Relaxed surfaces of Ba2ZnMoO6 (Fm-3m)

Miller indices refer to the conventional cell with roughly a = 8.1 Å. A slab's termination, or an adsorbate's site, needn't be the most stable one. Unless it was free, the lattice is the bulk crystal's, which may come from another functional.

A (331) slab (12 Ba, 6 Mo, 36 O and 6 Zn atoms), relaxed in r2SCAN with the first 21 atoms held:
60
Lattice="5.7351 0 0 2.8675 12.4993 0 0 0 27.7541" pbc="T T F"
Zn 0 0 12.016
O 1.362 4.26 12.411
O 4.373 4.26 12.411
O 2.868 10.426 12.505
Ba 5.735 10.526 12.482
Mo 2.868 8.552 12.947
Ba 5.735 6.579 13.412
O 2.868 6.678 13.388
O 1.506 0.345 13.482
O 4.229 0.345 13.482
Zn 2.868 4.605 13.877
Ba 5.735 2.631 14.342
O 4.229 8.865 14.272
O 7.241 8.865 14.272
O 2.868 2.532 14.366
Mo 2.868 0.658 14.807
O 5.735 11.283 15.249
O 1.362 4.95 15.343
O 4.373 4.95 15.343
Ba 2.868 11.184 15.273
Zn 5.735 9.21 15.738
O 4.322 11.406 8.051
O 7.148 11.406 8.051
O 2.868 1.058 8.839
Ba 5.735 1.141 8.754
Mo 5.735 11.76 9.07
Ba 2.868 9.987 9.7
O 1.353 3.673 9.8
O 4.382 3.673 9.8
O 5.735 9.695 9.764
Zn 5.735 7.907 10.381
O 5.735 5.975 10.641
Ba 2.868 5.711 10.675
O 4.353 12.065 10.654
O 7.117 12.065 10.654
Mo 5.735 3.911 10.957
Ba 2.868 1.901 11.365
O 5.735 2.078 11.518
O 4.195 8.195 11.667
O 7.275 8.195 11.667
Ba 2.868 7.432 16.06
O 1.566 0.988 16.243
O 4.169 0.988 16.243
O 5.735 7.057 16.377
Mo 5.735 5.212 16.665
Ba 2.868 3.344 16.99
O 5.735 3.266 17.12
O 4.239 9.578 17.191
O 7.231 9.578 17.191
Zn 5.735 1.265 17.312
Ba 5.735 11.704 18.007
O 1.361 5.424 18.059
O 4.374 5.424 18.059
O 2.868 11.903 18.108
Mo 2.868 10.044 18.69
Zn 2.868 6.208 18.825
Ba 5.735 8.099 18.96
O 2.868 8.021 19.065
O 4.264 10.221 19.764
O 7.206 10.221 19.764
